Relaxed point defects in In3AsSe6 (P-1)

Each is one defect in a periodic cell, named by the atoms that it adds and removes. Nearby atoms may have rearranged, and its site needn't be the most stable one. Unless it was free, the lattice is the bulk crystal's, which may come from another functional.

One In vacancy (As6In17Se36), relaxed in r2SCAN+rVV10:
59
Lattice="12.1257 -0.289 0.0407 30.1766 10.433 0.2298 -16.8526 -4.0304 11.9951" pbc="T T T"
Se 39.349 9.347 1.39
Se 31.225 9.634 1.365
In 7.795 1.343 1.503
In 11.792 1.29 1.475
In 15.882 1.286 1.478
Se 35.273 9.625 1.478
Se 9.786 3.056 1.697
Se 13.829 2.934 1.788
Se 17.919 2.9 1.767
Se 25.752 6.118 1.83
Se 29.842 6.217 1.992
Se 22.056 6.424 2.566
As 25.709 8.286 2.846
As 29.699 8.563 3.045
As 33.657 8.883 3.284
In 27.689 5.641 3.452
In 19.697 6.136 3.668
Se 11.598 0.552 4.107
Se 7.671 0.713 4.127
Se 3.569 0.751 4.152
In 5.762 2.531 4.342
In 13.566 2.389 4.449
In 9.747 2.546 4.373
Se 22.874 7.568 4.466
Se 27.224 7.919 4.68
Se 31.216 8.096 4.874
Se 15.811 3.956 5.048
Se 11.751 4.285 5.054
Se 19.825 4.048 5.152
Se 13.764 2.104 7.321
Se 9.61 2.233 7.296
Se 5.646 2.317 7.281
Se -5.866 -1.693 7.376
Se 2.318 -1.895 7.496
Se -1.774 -1.759 7.46
In 11.703 4.027 7.758
In 15.779 3.846 8.039
In 19.777 3.813 8.046
Se 13.828 5.733 8.192
Se 17.802 5.636 8.264
Se 21.848 5.577 8.282
In 5.902 0.229 8.737
In -2.189 0.477 8.731
In 1.911 0.335 8.754
As -4.302 -2.345 9.118
As -0.268 -2.378 9.249
As -8.329 -2.25 9.256
Se -4.221 -0.003 10.316
Se -0.162 -0.038 10.341
Se 3.901 -0.142 10.393
Se 11.608 3.322 10.438
Se 7.519 3.463 10.637
Se 15.646 3.257 10.684
In 13.58 4.993 10.808
Se -5.833 -3.299 10.88
Se -1.832 -3.326 10.923
Se -9.896 -3.187 10.94
In 21.719 4.77 10.873
In 17.635 4.962 10.933
